Relaxed structures from a DFT study of the bcc Mo(110) / 7.2 O atoms per nm² / hcp Ru(0001) junction

They can include metastable forms and reference structures, such as a clean host or a free molecule. Learned potentials proposed many of the starting structures, and made any amorphous part.

One of the parted halves (Mo71O6), relaxed in r2SCAN with the first 28 atoms held:
77
Lattice="8.1495 0 0 1.4341 11.8579 0 0 0 34" pbc="T T F"
Mo 1.506 0.423 6.5
Mo 4.519 1.27 6.5
Mo 7.532 2.117 6.5
Mo 2.396 2.964 6.5
Mo 5.409 3.811 6.5
Mo 8.422 4.658 6.5
Mo 3.285 5.505 6.5
Mo 6.298 6.352 6.5
Mo 1.162 7.199 6.5
Mo 4.175 8.046 6.5
Mo 7.188 8.893 6.5
Mo 2.051 9.74 6.5
Mo 5.064 10.587 6.5
Mo 8.077 11.434 6.5
Mo 0 0 8.745
Mo 3.013 0.847 8.745
Mo 6.026 1.694 8.745
Mo 0.889 2.541 8.745
Mo 3.902 3.388 8.745
Mo 6.915 4.235 8.745
Mo 1.779 5.082 8.745
Mo 4.792 5.929 8.745
Mo 7.805 6.776 8.745
Mo 2.668 7.623 8.745
Mo 5.681 8.47 8.745
Mo 8.694 9.317 8.745
Mo 3.558 10.164 8.745
Mo 6.571 11.011 8.745
Mo 1.503 0.416 10.999
Mo 4.523 1.263 11
Mo 7.536 2.119 10.99
Mo 2.397 2.955 10.986
Mo 5.415 3.796 10.972
Mo 8.42 4.661 10.976
Mo 3.282 5.508 10.994
Mo 6.298 6.355 10.972
Mo 1.163 7.207 10.984
Mo 4.178 8.056 10.991
Mo 7.194 8.899 11.009
Mo 2.048 9.744 10.989
Mo 5.064 10.587 10.986
Mo 8.073 11.438 11.005
Mo 0.876 2.525 13.215
Mo 3.881 3.383 13.231
Mo 6.906 4.22 13.224
Mo 1.774 5.092 13.232
Mo 4.749 5.897 13.167
Mo 7.833 6.781 13.224
Mo 2.675 7.645 13.235
Mo 5.692 8.471 13.226
Mo 1.448 11.833 13.232
Mo 3.024 0.819 13.275
Mo 6.032 1.709 13.293
Mo 8.692 9.278 13.31
Mo 3.559 10.139 13.277
Mo 6.594 10.978 13.277
Mo 6.177 6.31 15.241
Mo 3.294 5.444 15.333
Mo 1.5 0.501 15.411
Mo 4.546 1.261 15.372
Mo 7.609 2.053 15.442
Mo 2.461 2.92 15.447
Mo 8.461 4.578 15.427
Mo 4.124 7.968 15.432
Mo 2.069 9.835 15.51
Mo 5.103 10.473 15.531
Mo 8.065 11.396 15.464
Mo 1.161 7.149 15.617
Mo 7.171 8.763 15.606
Mo 5.485 3.78 15.66
O 3.429 10.852 16.649
O 6.41 11.597 16.639
O 3.751 3.932 16.659
O 2.582 8.196 16.655
O 7.145 3.702 16.82
Mo 7.473 5.999 17.179
O 8.022 7.888 17.195

One of the parted halves (ORu75), relaxed in r2SCAN with the first 30 atoms held:
76
Lattice="8.1495 0 0 1.4341 11.8579 0 0 0 34" pbc="T T F"
Ru 2.632 1.826 24.581
Ru 5.348 1.826 24.581
Ru 8.065 1.826 24.581
Ru 1.288 4.197 24.581
Ru 4.005 4.197 24.581
Ru 6.721 4.197 24.581
Ru 2.662 6.569 24.581
Ru 5.378 6.569 24.581
Ru 8.095 6.569 24.581
Ru 1.319 8.94 24.581
Ru 4.035 8.94 24.581
Ru 6.752 8.94 24.581
Ru 2.692 11.312 24.581
Ru 5.409 11.312 24.581
Ru 8.125 11.312 24.581
Ru 1.271 1.032 26.703
Ru 3.987 1.032 26.703
Ru 6.704 1.032 26.703
Ru 2.644 3.404 26.703
Ru 5.361 3.404 26.703
Ru 8.077 3.404 26.703
Ru 1.301 5.775 26.703
Ru 4.017 5.775 26.703
Ru 6.734 5.775 26.703
Ru 2.674 8.147 26.703
Ru 5.391 8.147 26.703
Ru 8.107 8.147 26.703
Ru 1.331 10.519 26.703
Ru 4.048 10.519 26.703
Ru 6.764 10.519 26.703
O 5.352 1.828 17.162
Ru 3.906 0.975 18.22
Ru 6.792 0.974 18.224
Ru 5.366 3.513 18.221
Ru 1.274 1.044 18.274
Ru 2.589 3.441 18.299
Ru 8.136 3.436 18.3
Ru 4.018 5.747 18.279
Ru 6.724 5.747 18.279
Ru 1.311 5.786 18.285
Ru 2.672 8.129 18.287
Ru 5.385 8.155 18.287
Ru 8.127 8.173 18.284
Ru 6.764 10.423 18.293
Ru 1.315 10.522 18.28
Ru 4.068 10.534 18.277
Ru 2.645 1.815 20.308
Ru 8.052 1.816 20.307
Ru 1.29 4.208 20.33
Ru 4.014 4.192 20.311
Ru 6.714 4.195 20.309
Ru 2.661 6.57 20.326
Ru 5.379 6.568 20.325
Ru 8.095 6.573 20.324
Ru 1.323 8.935 20.323
Ru 4.033 8.94 20.32
Ru 6.751 8.929 20.328
Ru 2.694 11.314 20.33
Ru 5.409 11.325 20.305
Ru 8.126 11.324 20.304
Ru 5.349 1.824 20.376
Ru 1.271 1.035 22.451
Ru 3.988 1.031 22.462
Ru 6.704 1.031 22.464
Ru 2.643 3.402 22.477
Ru 5.361 3.402 22.461
Ru 8.081 3.403 22.476
Ru 1.302 5.776 22.464
Ru 4.019 5.769 22.456
Ru 6.734 5.771 22.458
Ru 2.677 8.148 22.461
Ru 5.39 8.145 22.462
Ru 8.108 8.146 22.462
Ru 1.33 10.521 22.455
Ru 4.052 10.521 22.455
Ru 6.765 10.515 22.473
